Relaxed structures: Fd-3m ZrMo2(110) on F-43m CdSe(110)

2 cells of ZrMo2(110) on 3 of CdSe(110), with [001] along [1-1-2]; the film is strained by −1.4% and −1.4% in the plane and +1.2% along its normal. The learned potential PET-MAD placed the film on the substrate, for up to three pairs of terminations. DFT then relaxed up to 6 Å on each side of the interface, with the rest of the substrate held and the rest of the film rigid, and the same atoms of each slab alone.

The interface (33 Cd, 40 Mo, 33 Se and 20 Zr atoms), relaxed in r2SCAN+rVV10:
126
Lattice="4.3211 6.1109 0 -8.6421 6.1109 0 0 0 50.4" pbc="T T F"
Se -2.155 1.693 7.329
Se -6.476 7.804 7.329
Se -2.155 7.804 7.329
Cd 0.005 0.479 8.061
Cd -4.316 6.59 8.061
Cd 0.005 6.59 8.061
Cd -2.156 3.071 9.554
Cd 2.165 3.071 9.554
Cd -2.156 9.182 9.554
Se -4.318 4.598 9.723
Se 0.003 4.598 9.723
Se -4.318 10.708 9.723
Se -2.156 1.574 11.791
Se -6.477 7.685 11.791
Se -2.156 7.685 11.791
Cd 0.005 0.041 11.88
Cd -4.316 6.152 11.88
Cd 0.005 6.152 11.88
Cd -2.16 3.055 13.986
Cd 2.16 3.055 13.986
Se -4.321 4.583 13.986
Se 0 4.583 13.986
Cd -2.16 9.166 13.986
Se -4.321 10.694 13.986
Cd 0 0 16.146
Se -2.161 1.528 16.146
Cd -4.321 6.111 16.146
Cd 0 6.111 16.146
Se -6.482 7.639 16.146
Se -2.161 7.639 16.146
Cd -2.16 3.055 18.307
Cd 2.16 3.055 18.307
Se -4.321 4.583 18.307
Se 0 4.583 18.307
Cd -2.16 9.166 18.307
Se -4.321 10.694 18.307
Cd 0 0 20.468
Se -2.16 1.528 20.468
Cd -4.321 6.111 20.468
Cd 0 6.111 20.468
Se -6.482 7.639 20.468
Se -2.161 7.639 20.468
Cd -2.16 3.055 22.628
Cd 2.16 3.055 22.628
Se -4.321 4.583 22.628
Se 0 4.583 22.628
Cd -2.16 9.166 22.628
Se -4.321 10.694 22.628
Cd -8.572 6.155 24.722
Se 2.169 7.578 24.741
Cd -4.341 6.098 24.807
Cd -0.007 6.075 24.818
Se -2.165 7.588 24.763
Se -6.445 7.685 24.806
Cd -2.159 3.072 26.792
Se -4.242 10.724 26.826
Cd 2.206 3.185 26.916
Cd -2.134 9.128 26.889
Se -4.317 4.55 26.975
Se -0.017 4.594 27.009
Cd -8.509 6.054 29.053
Se -6.356 7.761 29.089
Se 1.887 7.784 29.21
Se -1.962 7.802 29.263
Cd -4.154 4.321 29.635
Cd -0.235 5.24 29.6
Mo 2.326 6.136 31.207
Mo -0.016 7.796 31.195
Zr 1.681 3.207 31.273
Zr -6.077 6.22 31.314
Mo -2.341 9.433 31.266
Zr -1.648 3.161 31.357
Zr -2.711 6.294 31.376
Mo -4.348 10.749 31.399
Mo -4.379 3.877 32.505
Mo 0.014 5.547 32.497
Mo -0.009 0.915 32.62
Mo -4.366 8.452 32.659
Mo -0.006 3.223 33.939
Mo -2.176 4.708 33.933
Mo -4.355 6.198 33.946
Zr -1.628 7.773 33.938
Zr 1.606 7.751 33.919
Zr 2.687 4.708 33.977
Mo -6.519 7.759 33.974
Zr -2.725 10.817 33.997
Mo -0.01 0.901 35.341
Mo -4.342 3.934 35.304
Mo -0.005 5.48 35.301
Mo -4.354 8.518 35.348
Zr -1.638 3.178 36.681
Zr 1.604 3.18 36.681
Zr -5.959 6.233 36.681
Zr -2.717 6.235 36.681
Mo 2.144 6.234 36.681
Mo -0.016 7.761 36.681
Mo -2.177 9.289 36.681
Mo -4.337 10.817 36.681
Mo -0.017 0.887 38.039
Mo -4.338 3.943 38.039
Mo -0.017 5.47 38.038
Mo -4.338 8.526 38.038
Mo -0.013 3.178 39.375
Mo -2.174 4.707 39.374
Zr 2.684 4.707 39.398
Mo -4.334 6.234 39.375
Mo -6.495 7.762 39.374
Zr -1.637 7.763 39.398
Zr 1.607 7.767 39.396
Zr -2.715 10.822 39.396
Mo -0.006 0.899 40.725
Mo -4.327 3.954 40.725
Mo -0.022 5.46 40.725
Mo -4.343 8.515 40.725
Zr -1.628 3.189 42.027
Zr 1.6 3.171 42.028
Zr -5.949 6.244 42.027
Zr -2.721 6.226 42.028
Mo 2.147 6.231 42.102
Mo -0.011 7.76 42.104
Mo -2.174 9.287 42.102
Mo -4.332 10.816 42.104
Mo -0.006 0.89 43.208
Mo -4.327 3.945 43.208
Mo -0.019 5.459 43.212
Mo -4.34 8.514 43.212

The strained slab of Fd-3m ZrMo2(110) alone (40 Mo and 20 Zr atoms), relaxed in r2SCAN+rVV10:
60
Lattice="4.3211 6.1109 0 -8.6421 6.1109 0 0 0 25.6" pbc="T T F"
Mo 2.274 6.212 6.825
Mo 0.029 7.571 6.829
Mo -2.04 9.254 6.843
Mo -4.333 10.639 6.838
Zr -1.66 3.089 6.878
Zr 1.631 3.169 6.88
Zr -5.983 6.14 6.883
Zr -2.681 6.22 6.881
Mo -0.015 0.821 8.09
Mo -4.337 3.871 8.085
Mo -0.001 5.422 8.091
Mo -4.317 8.487 8.084
Zr 2.703 4.667 9.447
Mo -4.34 6.204 9.448
Mo -6.515 7.708 9.449
Zr -1.616 7.719 9.446
Zr 1.603 7.69 9.446
Zr -2.719 10.746 9.447
Mo -0.019 3.146 9.451
Mo -2.199 4.651 9.451
Mo -0.016 0.835 10.842
Mo -4.334 3.889 10.841
Mo -0.013 5.418 10.842
Mo -4.335 8.474 10.84
Zr -1.633 3.124 12.18
Zr 1.609 3.126 12.179
Zr -5.954 6.179 12.18
Zr -2.712 6.181 12.179
Mo 2.149 6.18 12.18
Mo -0.011 7.707 12.18
Mo -2.172 9.236 12.18
Mo -4.332 10.763 12.18
Mo -0.012 0.834 13.537
Mo -4.333 3.889 13.537
Mo -0.012 5.417 13.537
Mo -4.333 8.472 13.537
Mo -0.008 3.124 14.873
Mo -2.169 4.653 14.873
Zr 2.689 4.654 14.897
Mo -4.329 6.18 14.873
Mo -6.49 7.708 14.873
Zr -1.632 7.709 14.897
Zr 1.612 7.713 14.895
Zr -2.709 10.768 14.895
Mo -0.001 0.845 16.223
Mo -4.322 3.9 16.223
Mo -0.017 5.406 16.223
Mo -4.338 8.462 16.223
Zr -1.623 3.135 17.525
Zr 1.605 3.117 17.526
Zr -5.944 6.19 17.525
Zr -2.716 6.173 17.526
Mo 2.152 6.178 17.601
Mo -0.006 7.707 17.603
Mo -2.169 9.233 17.601
Mo -4.327 10.762 17.603
Mo -0.001 0.836 18.707
Mo -4.322 3.892 18.707
Mo -0.014 5.405 18.711
Mo -4.335 8.461 18.711

The interface (33 Cd, 40 Mo, 33 Se and 20 Zr atoms), relaxed in r2SCAN+rVV10:
126
Lattice="4.3211 6.1109 0 -8.6421 6.1109 0 0 0 50.4" pbc="T T F"
Se -2.155 1.693 7.241
Se -6.476 7.804 7.241
Se -2.155 7.804 7.241
Cd 0.005 0.479 7.973
Cd -4.316 6.59 7.973
Cd 0.005 6.59 7.973
Cd -2.156 3.071 9.466
Cd 2.165 3.071 9.466
Cd -2.156 9.182 9.466
Se -4.318 4.598 9.635
Se 0.003 4.598 9.635
Se -4.318 10.708 9.635
Se -2.156 1.574 11.703
Se -6.477 7.685 11.703
Se -2.156 7.685 11.703
Cd 0.005 0.041 11.792
Cd -4.316 6.152 11.792
Cd 0.005 6.152 11.792
Cd -2.16 3.055 13.898
Cd 2.16 3.055 13.898
Se -4.321 4.583 13.898
Se 0 4.583 13.898
Cd -2.16 9.166 13.898
Se -4.321 10.694 13.898
Cd 0 0 16.058
Se -2.161 1.528 16.058
Cd -4.321 6.111 16.058
Cd 0 6.111 16.058
Se -6.482 7.639 16.058
Se -2.161 7.639 16.058
Cd -2.16 3.055 18.219
Cd 2.16 3.055 18.219
Se -4.321 4.583 18.219
Se 0 4.583 18.219
Cd -2.16 9.166 18.219
Se -4.321 10.694 18.219
Cd 0 0 20.379
Se -2.16 1.528 20.379
Cd -4.321 6.111 20.379
Cd 0 6.111 20.379
Se -6.482 7.639 20.379
Se -2.161 7.639 20.379
Cd -2.16 3.055 22.54
Cd 2.16 3.055 22.54
Se -4.321 4.583 22.54
Se 0 4.583 22.54
Cd -2.16 9.166 22.54
Se -4.321 10.694 22.54
Cd -4.22 6.183 24.639
Se 2.183 7.518 24.602
Cd -0.048 6.087 24.715
Se -6.447 7.612 24.695
Cd -4.267 12.166 24.734
Se -2.113 7.734 24.754
Cd -2.065 2.948 26.674
Se -4.186 4.554 26.704
Cd -6.409 9.234 26.753
Cd -2.171 9.421 26.827
Se 0.015 4.588 26.903
Se -4.367 10.851 27.02
Cd -0.195 6.523 28.866
Cd -3.109 4.953 29.065
Se -2.497 8.052 29.102
Se -2.059 1.77 29.197
Se -6.983 8.094 29.245
Cd -4.68 11.314 29.701
Mo -0.119 3.977 30.116
Mo -4.672 7.276 30.253
Mo -0.236 1.725 31.262
Mo -2.496 3.319 31.315
Mo -6.789 6.296 31.328
Mo -4.605 4.846 31.447
Zr -1.838 6.362 31.446
Zr 1.4 6.368 31.445
Zr -6.198 9.407 31.539
Zr -2.891 9.437 31.452
Mo -0.24 4.079 32.656
Mo -4.518 7.176 32.732
Mo -0.198 8.707 32.673
Mo -4.554 11.763 32.652
Zr -1.845 1.809 34.041
Zr -6.168 4.881 34.08
Zr -2.917 4.853 34.067
Mo 1.932 4.866 34.091
Mo -0.222 6.4 34.067
Zr -7.263 7.889 34.051
Mo -2.342 7.938 34.089
Mo -4.533 9.454 34.088
Mo -0.234 4.08 35.413
Mo -4.546 7.152 35.439
Mo -4.55 11.751 35.434
Mo -0.213 8.688 35.451
Mo -0.223 1.812 36.789
Mo -2.385 3.34 36.789
Mo -4.544 4.867 36.789
Mo -6.705 6.396 36.789
Zr -1.845 6.394 36.789
Zr 1.397 6.397 36.789
Zr -6.166 9.45 36.789
Zr -2.924 9.452 36.789
Mo -0.218 4.113 38.135
Mo -4.539 7.168 38.135
Mo -0.229 8.684 38.13
Mo -4.55 11.739 38.13
Zr -1.853 1.801 39.509
Zr -2.939 4.849 39.474
Zr -6.174 4.856 39.509
Mo 1.961 4.873 39.487
Mo -0.223 6.418 39.488
Zr -7.26 7.905 39.474
Mo -2.36 7.928 39.487
Mo -4.544 9.473 39.488
Mo -0.246 4.072 40.777
Mo -4.567 7.128 40.777
Mo -0.237 8.665 40.961
Mo -4.558 11.721 40.961
Zr -1.931 6.268 42.105
Zr 1.337 6.309 42.121
Zr -6.252 9.323 42.105
Zr -2.984 9.364 42.121
Mo -0.264 1.672 42.158
Mo -2.497 3.25 42.156
Mo -4.585 4.728 42.158
Mo -6.818 6.306 42.156
Mo -0.316 3.962 43.193
Mo -4.637 7.018 43.193

The strained slab of Fd-3m ZrMo2(110) alone (40 Mo and 20 Zr atoms), relaxed in r2SCAN+rVV10:
60
Lattice="4.3211 6.1109 0 -8.6421 6.1109 0 0 0 25.92" pbc="T T F"
Mo -0.217 4.039 6.468
Mo -4.538 7.094 6.468
Mo -0.177 1.765 7.547
Mo -2.375 3.319 7.547
Mo -4.498 4.821 7.547
Mo -6.696 6.375 7.547
Zr -1.835 6.334 7.619
Zr 1.435 6.375 7.589
Zr -6.156 9.389 7.619
Zr -2.887 9.43 7.589
Mo -0.146 8.723 8.796
Mo -4.467 11.778 8.796
Mo -0.161 4.119 8.962
Mo -4.482 7.174 8.962
Zr -1.795 1.808 10.216
Zr -2.889 4.844 10.233
Zr -6.116 4.864 10.216
Mo 2.006 4.878 10.245
Mo -0.168 6.414 10.245
Zr -7.21 7.899 10.233
Mo -2.315 7.933 10.245
Mo -4.489 9.47 10.245
Mo -0.185 4.085 11.624
Mo -4.506 7.14 11.624
Mo -0.176 8.681 11.6
Mo -4.497 11.737 11.6
Mo -0.174 1.807 12.959
Mo -2.336 3.335 12.959
Mo -4.495 4.863 12.959
Mo -6.657 6.391 12.959
Zr -1.796 6.39 12.959
Zr 1.446 6.392 12.958
Zr -6.117 9.445 12.959
Zr -2.875 9.447 12.958
Mo -0.169 4.108 14.305
Mo -4.49 7.164 14.305
Mo -0.18 8.679 14.3
Mo -4.501 11.734 14.3
Zr -2.89 4.845 15.643
Zr -7.211 7.9 15.643
Zr -1.804 1.796 15.678
Zr -6.125 4.851 15.678
Mo 2.01 4.868 15.657
Mo -0.174 6.413 15.657
Mo -2.311 7.924 15.657
Mo -4.495 9.468 15.657
Mo -0.197 4.068 16.947
Mo -4.518 7.123 16.947
Mo -0.188 8.661 17.13
Mo -4.509 11.716 17.13
Mo -0.215 1.667 18.328
Mo -2.448 3.245 18.325
Mo -4.536 4.723 18.328
Mo -6.769 6.301 18.325
Zr -1.882 6.263 18.275
Zr 1.386 6.304 18.29
Zr -6.203 9.319 18.275
Zr -2.935 9.36 18.29
Mo -0.267 3.958 19.363
Mo -4.588 7.013 19.363

The interface (33 Cd, 40 Mo, 33 Se and 20 Zr atoms), relaxed in r2SCAN+rVV10:
126
Lattice="4.3211 6.1109 0 -8.6421 6.1109 0 0 0 50.4" pbc="T T F"
Se -2.155 1.693 7.567
Se -6.476 7.804 7.567
Se -2.155 7.804 7.567
Cd 0.005 0.479 8.3
Cd -4.316 6.59 8.3
Cd 0.005 6.59 8.3
Cd -2.156 3.071 9.792
Cd 2.165 3.071 9.792
Cd -2.156 9.182 9.792
Se -4.318 4.598 9.962
Se 0.003 4.598 9.962
Se -4.318 10.708 9.962
Se -2.156 1.574 12.029
Se -6.477 7.685 12.029
Se -2.156 7.685 12.029
Cd 0.005 0.041 12.118
Cd -4.316 6.152 12.118
Cd 0.005 6.152 12.118
Cd -2.16 3.055 14.224
Cd 2.16 3.055 14.224
Se -4.321 4.583 14.224
Se 0 4.583 14.224
Cd -2.16 9.166 14.224
Se -4.321 10.694 14.224
Cd 0 0 16.384
Se -2.161 1.528 16.384
Cd -4.321 6.111 16.384
Cd 0 6.111 16.384
Se -6.482 7.639 16.384
Se -2.161 7.639 16.384
Cd -2.16 3.055 18.545
Cd 2.16 3.055 18.545
Se -4.321 4.583 18.545
Se 0 4.583 18.545
Cd -2.16 9.166 18.545
Se -4.321 10.694 18.545
Cd 0 0 20.706
Se -2.16 1.528 20.706
Cd -4.321 6.111 20.706
Cd 0 6.111 20.706
Se -6.482 7.639 20.706
Se -2.161 7.639 20.706
Cd -2.16 3.055 22.866
Cd 2.16 3.055 22.866
Se -4.321 4.583 22.866
Se 0 4.583 22.866
Cd -2.16 9.166 22.866
Se -4.321 10.694 22.866
Cd -0.135 0.219 24.853
Se -2.069 7.557 24.883
Cd -4.26 6.134 24.997
Se -6.466 7.605 25.027
Cd 0.127 6.058 25.084
Se -2.233 1.725 25.219
Cd -2.125 9.406 26.741
Se -4.368 10.733 26.873
Se 0.072 4.508 27.238
Se -4.339 4.704 27.201
Cd -6.435 9.141 27.154
Cd -2.205 3.139 27.641
Se -2.223 7.529 28.575
Cd -4.226 11.585 29.311
Cd -0.823 5.471 29.611
Cd -4.082 5.66 29.683
Se 1.808 7.213 29.822
Se -5.603 8.82 29.998
Mo -2.408 3.381 30.91
Mo 1.845 4.916 30.921
Mo -2.26 8.055 30.991
Mo -6.712 6.456 31.113
Zr -0.826 1.113 32.106
Mo -0.332 4.159 32.137
Mo -4.538 7.311 32.138
Zr -5.138 4.192 32.212
Mo -2.428 5.77 32.157
Zr 0.224 7.253 32.183
Zr -4.059 10.293 32.161
Mo 1.808 2.645 32.269
Mo -2.474 3.414 33.51
Mo 1.857 4.967 33.485
Mo -6.777 6.475 33.541
Mo -2.453 8.038 33.577
Zr 0.229 2.661 34.879
Zr -4.076 5.725 34.873
Zr -0.845 5.707 34.866
Mo 4.014 5.716 34.876
Mo 1.862 7.242 34.861
Zr -5.168 8.791 34.877
Mo -0.292 8.778 34.891
Mo -2.453 10.313 34.896
Mo -2.466 3.423 36.235
Mo 1.856 4.951 36.235
Mo -6.787 6.479 36.235
Mo -2.466 8.006 36.235
Zr -0.845 1.132 37.592
Mo 1.856 2.659 37.592
Zr -5.166 4.188 37.592
Mo -0.305 4.187 37.592
Mo -2.465 5.714 37.592
Mo -4.626 7.242 37.592
Zr 0.234 7.241 37.592
Zr -4.087 10.297 37.592
Mo -2.472 3.417 38.937
Mo 1.86 4.959 38.934
Mo -6.793 6.472 38.937
Mo -2.461 8.015 38.934
Zr 0.242 2.669 40.265
Zr -4.079 5.724 40.265
Zr -0.849 5.712 40.263
Mo 4.016 5.714 40.315
Mo 1.858 7.245 40.316
Zr -5.17 8.767 40.263
Mo -0.306 8.769 40.315
Mo -2.463 10.301 40.316
Mo -2.443 3.452 41.725
Mo 1.843 4.926 41.717
Mo -6.764 6.507 41.725
Mo -2.478 7.981 41.717
Zr -0.793 1.196 42.851
Mo 1.867 2.646 42.869
Mo -0.288 4.188 42.862
Zr -5.114 4.252 42.851
Mo -2.454 5.701 42.869
Mo -4.609 7.244 42.862
Zr 0.19 7.178 42.85
Zr -4.131 10.233 42.85

The strained slab of Fd-3m ZrMo2(110) alone (40 Mo and 20 Zr atoms), relaxed in r2SCAN+rVV10:
60
Lattice="4.3211 6.1109 0 -8.6421 6.1109 0 0 0 25.6" pbc="T T F"
Mo -2.488 3.452 6.909
Mo 1.914 5.09 6.91
Mo -6.809 6.507 6.909
Mo -2.407 8.146 6.91
Mo 1.872 2.744 7.944
Mo -0.289 4.271 7.947
Mo -2.449 5.799 7.944
Mo -4.61 7.327 7.946
Zr -0.828 1.216 8.066
Zr -5.149 4.271 8.066
Zr 0.252 7.327 8.066
Zr -4.069 10.382 8.066
Mo -2.459 3.493 9.358
Mo 1.882 5.05 9.357
Mo -6.781 6.548 9.358
Mo -2.439 8.106 9.357
Zr 0.259 2.755 10.688
Zr -4.062 5.81 10.688
Zr -0.836 5.789 10.688
Mo 4.033 5.799 10.738
Mo 1.872 7.327 10.738
Zr -5.157 8.845 10.688
Mo -0.288 8.855 10.738
Mo -2.449 10.383 10.738
Mo -2.45 3.508 12.069
Mo 1.872 5.036 12.068
Mo -6.771 6.564 12.069
Mo -2.449 8.091 12.068
Zr -0.829 1.217 13.425
Mo 1.872 2.744 13.425
Zr -5.149 4.273 13.425
Mo -0.289 4.272 13.425
Mo -2.449 5.799 13.425
Mo -4.61 7.327 13.425
Zr 0.25 7.326 13.426
Zr -4.07 10.382 13.426
Mo -2.456 3.502 14.77
Mo 1.876 5.044 14.767
Mo -6.777 6.557 14.77
Mo -2.445 8.1 14.767
Zr 0.259 2.754 16.098
Zr -4.063 5.81 16.098
Zr -0.832 5.797 16.097
Mo 4.032 5.799 16.148
Mo 1.874 7.33 16.149
Zr -5.153 8.852 16.097
Mo -0.289 8.854 16.148
Mo -2.447 10.386 16.149
Mo 1.859 5.011 17.55
Mo -2.462 8.066 17.55
Mo -2.427 3.537 17.558
Mo -6.748 6.592 17.558
Zr -0.777 1.281 18.684
Mo 1.883 2.731 18.702
Zr -5.098 4.337 18.684
Mo -0.272 4.273 18.695
Mo -2.438 5.786 18.702
Mo -4.593 7.329 18.695
Zr 0.206 7.263 18.683
Zr -4.115 10.318 18.683
